Relaxed crystal structures

Li2TiS3 (C2/c), relaxed in r2SCAN:
{"group": "C2/c", "cell": {"a": 6.372, "b": 10.686, "c": 6.118, "beta": 111.01}, "sites": [["Li", "4e", 0, 0.2479, 0.25], ["Li", "4e", 0, 0.588, 0.25], ["Ti", "4e", 0, 0.9151, 0.25], ["S", "4c", 0.25, 0.25, 0], ["S", "8f", 0.2279, 0.0743, 0.5084]]}

Tl2TiS3 (P21/m), relaxed in r2SCAN:
{"group": "P2_1/m", "cell": {"a": 7.839, "b": 3.617, "c": 10.275, "beta": 98.79}, "sites": [["Tl", "2e", 0.4321, 0.75, 0.8434], ["Tl", "2e", 0.7586, 0.75, 0.5049], ["Ti", "2e", 0.9072, 0.25, 0.8392], ["S", "2e", 0.1799, 0.25, 0.0189], ["S", "2e", 0.039, 0.75, 0.7262], ["S", "2e", 0.6444, 0.25, 0.6994]]}

Cu2SnS3 (Cc), relaxed in r2SCAN:
{"group": "Cc", "cell": {"a": 6.641, "b": 11.504, "c": 6.664, "beta": 109.65}, "sites": [["Sn", "4a", 0, 0.0929, 0], ["Cu", "4a", 0.0204, 0.4184, 0.0163], ["Cu", "4a", 0.0114, 0.7477, 0.0173], ["S", "4a", 0.1498, 0.0905, 0.3998], ["S", "4a", 0.1149, 0.4154, 0.3813], ["S", "4a", 0.1453, 0.7392, 0.3816]]}

SnGe2S3 (P3m1), relaxed in r2SCAN:
{"group": "P3m1", "cell": {"a": 3.583, "c": 14.579}, "sites": [["Sn", "1a", 0, 0, 0], ["Ge", "1c", "2/3", "1/3", 0.3352], ["Ge", "1b", "1/3", "2/3", 0.6543], ["S", "1b", "1/3", "2/3", 0.1038], ["S", "1a", 0, 0, 0.4249], ["S", "1c", "2/3", "1/3", 0.7439]]}

CaSn2S3 (P-3m1), relaxed in r2SCAN:
{"group": "P-3m1", "cell": {"a": 4.093, "c": 10.107}, "sites": [["Ca", "1a", 0, 0, 0], ["Sn", "2d", "2/3", "1/3", 0.3322], ["S", "2d", "1/3", "2/3", 0.1593], ["S", "1b", 0, 0, 0.5]]}

TlPd2S3 (P-3m1), relaxed in r2SCAN:
{"group": "P-3m1", "cell": {"a": 7.067, "c": 6.016}, "sites": [["Pd", "1a", 0, 0, 0], ["Pd", "3e", 0.5, 0, 0], ["Tl", "2d", "1/3", "2/3", 0.3848], ["S", "6i", 0.8304, 0.1696, 0.2007]]}

TlNi2S3 (P-3m1), relaxed in r2SCAN:
{"group": "P-3m1", "cell": {"a": 6.662, "c": 6.032}, "sites": [["Ni", "1a", 0, 0, 0], ["Ni", "3e", 0.5, 0, 0], ["Tl", "2d", "1/3", "2/3", 0.3764], ["S", "6i", 0.8293, 0.1707, 0.1848]]}

TlNi2S3 (R-3m), relaxed in r2SCAN:
{"group": "R-3m", "cell": {"a": 6.621, "c": 18.526}, "sites": [["Ni", "3a", 0, 0, 0], ["Ni", "9e", 0.5, 0, 0], ["Tl", "6c", 0, 0, 0.2068], ["S", "18h", 0.1706, 0.8294, 0.0607]]}

Pt2InS3 (P-3m1), relaxed in r2SCAN:
{"group": "P-3m1", "cell": {"a": 7.231, "c": 5.167}, "sites": [["Pt", "1a", 0, 0, 0], ["Pt", "3e", 0.5, 0, 0], ["In", "2d", "1/3", "2/3", 0.377], ["S", "6i", 0.8273, 0.1727, 0.2271]]}

Pt2InS3 (R-3m), relaxed in r2SCAN:
{"group": "R-3m", "cell": {"a": 7.116, "c": 17.898}, "sites": [["Pt", "3a", 0, 0, 0], ["Pt", "9e", 0.5, 0, 0], ["In", "6c", 0, 0, 0.2164], ["S", "18h", 0.1693, 0.8307, 0.0664]]}

AgPd2S3 (P-3m1), relaxed in r2SCAN:
{"group": "P-3m1", "cell": {"a": 7.034, "c": 5.159}, "sites": [["Pd", "1a", 0, 0, 0], ["Pd", "3e", 0.5, 0, 0], ["Ag", "2d", "1/3", "2/3", 0.3838], ["S", "6i", 0.8269, 0.1731, 0.2346]]}

TlPd2S3 (R-3m), relaxed in r2SCAN:
{"group": "R-3m", "cell": {"a": 7.013, "c": 18.62}, "sites": [["Pd", "3a", 0, 0, 0], ["Pd", "9e", 0.5, 0, 0], ["Tl", "6c", 0, 0, 0.2045], ["S", "18h", 0.1694, 0.8306, 0.0658]]}

TlPd2S3 (Pmm2), relaxed in r2SCAN:
{"group": "Pmm2", "cell": {"a": 5.986, "b": 5.884, "c": 7.48}, "sites": [["Pd", "4i", 0.2447, 0.2499, 0], ["S", "1a", 0, 0, 0.1672], ["S", "1d", 0.5, 0.5, 0.8423], ["S", "2e", 0.1768, 0, 0.755], ["S", "2f", 0.2647, 0.5, 0.2409], ["Tl", "1c", 0.5, 0, 0.358], ["Tl", "1b", 0, 0.5, 0.5816]]}
